Relaxed surfaces of CdMg3S4 (Pmn21)

Miller indices refer to the conventional cell with roughly a = 8.1 Å, b = 7.0 Å, c = 6.5 Å. A slab's termination, or an adsorbate's site, needn't be the most stable one. Unless it was free, the lattice is the bulk crystal's, which may come from another functional.

A (010) slab (4 Cd, 12 Mg and 16 S atoms), relaxed in r2SCAN:
32
Lattice="6.5459 0 0 0 8.1145 0 0 0 26.1154" pbc="T T F"
S 0.63 0 7.069
S 0.754 4.057 7.131
Mg 3.004 4.057 7.692
Cd 2.931 0 7.757
Mg 0.06 2.036 8.247
Mg 0.06 6.078 8.247
S 4.128 2.079 8.46
S 4.128 6.036 8.46
S 0.885 1.976 10.62
S 0.885 6.138 10.62
Mg 3.332 2.036 10.797
Mg 3.332 6.078 10.797
Mg 0.078 0 11.807
Cd 0.083 4.057 11.83
S 4.164 0 11.855
S 4.064 4.057 11.956
S 0.791 0 14.16
Cd 3.356 0 14.285
S 0.891 4.057 14.26
Mg 3.351 4.057 14.308
Mg 0.059 2.021 15.318
Mg 0.059 6.093 15.318
S 4.158 2.081 15.495
S 4.158 6.034 15.495
S 0.855 1.978 17.655
S 0.855 6.136 17.655
Mg 3.333 2.021 17.868
Mg 3.333 6.094 17.868
Mg 6.277 0 18.423
Cd 6.203 4.057 18.358
S 4.027 0 18.985
S 3.903 4.057 19.046

A (010) slab (4 Cd, 12 Mg and 16 S atoms), relaxed in r2SCAN:
32
Lattice="6.5459 0 0 0 8.1145 0 0 0 26.1482" pbc="T T F"
S 0.759 1.97 7.06
S 0.759 6.144 7.06
Mg 2.998 2.023 7.689
Mg 2.998 6.091 7.689
Mg 0.058 0 8.26
Cd 0.094 4.057 8.258
S 4.113 0 8.354
S 4.029 4.057 8.452
S 0.758 0 10.668
Cd 3.306 0 10.811
S 0.87 4.057 10.76
Mg 3.317 4.057 10.817
Mg 0.072 2.029 11.86
Mg 0.072 6.085 11.86
S 4.161 2.083 11.97
S 4.161 6.032 11.97
S 0.888 1.975 14.179
S 0.888 6.14 14.179
Mg 3.345 2.028 14.288
Mg 3.345 6.087 14.288
Mg 0.044 0 15.331
Cd 0.033 4.057 15.337
S 4.143 0 15.389
S 4.031 4.057 15.481
S 0.756 0 17.696
S 0.84 4.057 17.794
Cd 3.367 0 17.89
Mg 3.331 4.057 17.889
Mg 6.271 2.034 18.459
Mg 6.271 6.081 18.459
S 4.032 2.087 19.088
S 4.032 6.027 19.088

A (100) slab (4 Cd, 12 Mg and 16 S atoms), relaxed in r2SCAN with the first 16 atoms held:
32
Lattice="6.5459 0 0 0 7.0251 0 0 0 28.6354" pbc="T T F"
S 0.711 1.157 11.247
Cd 3.269 1.167 11.247
S 4.091 5.781 11.247
Mg 6.544 5.84 11.247
S 0.821 4.654 13.221
Mg 0.002 2.346 13.273
S 4.094 2.372 13.331
Mg 3.275 4.679 13.278
S 0.818 1.244 15.304
Mg 3.271 1.185 15.304
S 3.984 5.868 15.304
Cd 6.542 5.858 15.304
Mg 0.002 2.346 17.336
S 4.094 2.372 17.278
Mg 3.275 4.679 17.331
S 0.821 4.654 17.388
S 0.775 1.356 7.104
S 3.935 5.772 7.115
Mg 3.043 0.892 7.549
Cd 6.288 6.221 7.599
Mg 0.029 2.362 9.174
S 4.102 2.354 9.153
Mg 3.291 4.677 9.17
S 0.828 4.676 9.272
S 0.726 1.169 19.358
Cd 3.31 1.175 19.428
Mg 0.033 5.835 19.424
S 4.103 5.765 19.361
Mg 6.323 2.642 21.028
Mg 3.06 4.36 21.028
S 0.773 4.741 21.446
S 4.049 2.276 21.561

A (110) slab (4 Cd, 12 Mg and 16 S atoms), relaxed in r2SCAN:
32
Lattice="6.5459 0 0 0 10.733 0 0 0 24.111" pbc="T T F"
S 3.965 2.369 7.094
S 0.814 10.538 7.578
Cd 6.295 2.002 7.695
Mg 3.078 0.353 7.942
S 4.088 6.185 8.428
Mg 3.364 3.93 8.851
Mg 6.353 5.973 8.935
S 0.881 3.829 9.045
Mg 0.064 9.919 9.79
S 4.142 9.913 9.769
Mg 3.35 7.61 10.209
S 0.882 7.658 10.254
S 4.162 3.141 11.096
Mg 0.077 3.038 11.251
S 0.767 0.716 11.609
Cd 3.331 0.773 11.576
Cd 0.058 6.892 12.535
S 4.04 6.95 12.502
Mg 3.35 4.628 12.86
S 0.889 4.524 13.015
S 4.155 0.008 13.857
Mg 0.077 0.056 13.902
S 0.869 8.486 14.342
Mg 3.337 8.48 14.321
S 4.154 3.837 15.066
Mg 3.08 1.693 15.176
Mg 0.091 3.736 15.26
S 0.815 1.481 15.683
Mg 6.351 7.312 16.169
Cd 3.022 5.663 16.416
S 4.087 7.86 16.533
S 0.692 5.297 17.017

A (120) slab (8 Cd, 24 Mg and 32 S atoms), relaxed in r2SCAN:
64
Lattice="6.5459 0 0 0 17.6842 0 0 0 26.7107" pbc="T T F"
S 0.791 1.324 7.122
S 4.078 3.801 7.412
Mg 3.061 1.683 7.6
Mg 6.358 3.352 7.809
S 0.809 8.247 7.842
S 3.972 10.817 8.187
Mg 3.071 8.64 8.384
Cd 6.323 10.319 8.646
S 0.685 15.267 8.653
Mg 0.082 17.587 8.95
S 4.145 0.092 9.077
Cd 2.998 15.564 9.279
Mg 3.335 4.682 9.528
S 0.863 4.662 9.55
Mg 0.055 6.967 9.746
S 4.132 6.989 9.801
Mg 3.312 11.665 10.346
S 0.854 11.666 10.486
Mg 0.047 13.995 10.59
S 4.141 13.935 10.777
S 0.876 0.842 11.151
Mg 3.333 0.974 11.24
Cd 0.058 3.23 11.506
S 4.038 3.303 11.484
S 0.763 7.917 11.928
Cd 3.325 7.915 12.049
S 4.144 10.32 12.25
Mg 0.057 10.246 12.322
S 0.88 14.915 12.738
Mg 3.33 14.869 12.897
S 4.152 17.187 13.016
Mg 0.07 17.201 13.05
S 0.879 4.221 13.695
Mg 3.343 4.206 13.661
Mg 0.057 6.538 13.814
S 4.153 6.492 13.972
Mg 3.33 11.162 14.389
S 0.871 11.087 14.461
Cd 0.053 13.493 14.661
S 4.036 13.491 14.783
S 0.765 0.42 15.226
Cd 3.331 0.493 15.205
Mg 0.06 2.749 15.471
S 4.149 2.881 15.56
S 0.868 7.472 15.934
Mg 3.32 7.413 16.121
S 4.127 9.741 16.225
Mg 0.039 9.743 16.365
S 0.859 14.419 16.91
Mg 3.328 14.44 16.965
Mg 0.062 16.725 17.183
S 4.136 16.746 17.161
Cd 6.271 5.844 17.432
S 0.872 3.631 17.634
Mg 3.355 3.82 17.761
S 3.957 6.14 18.058
Cd 3.05 11.088 18.065
Mg 6.344 12.768 18.327
S 0.699 10.59 18.523
Mg 3.085 0.372 18.902
S 4.082 13.16 18.869
Mg 6.334 2.04 19.111
S 0.805 17.607 19.299
S 4.063 2.399 19.589
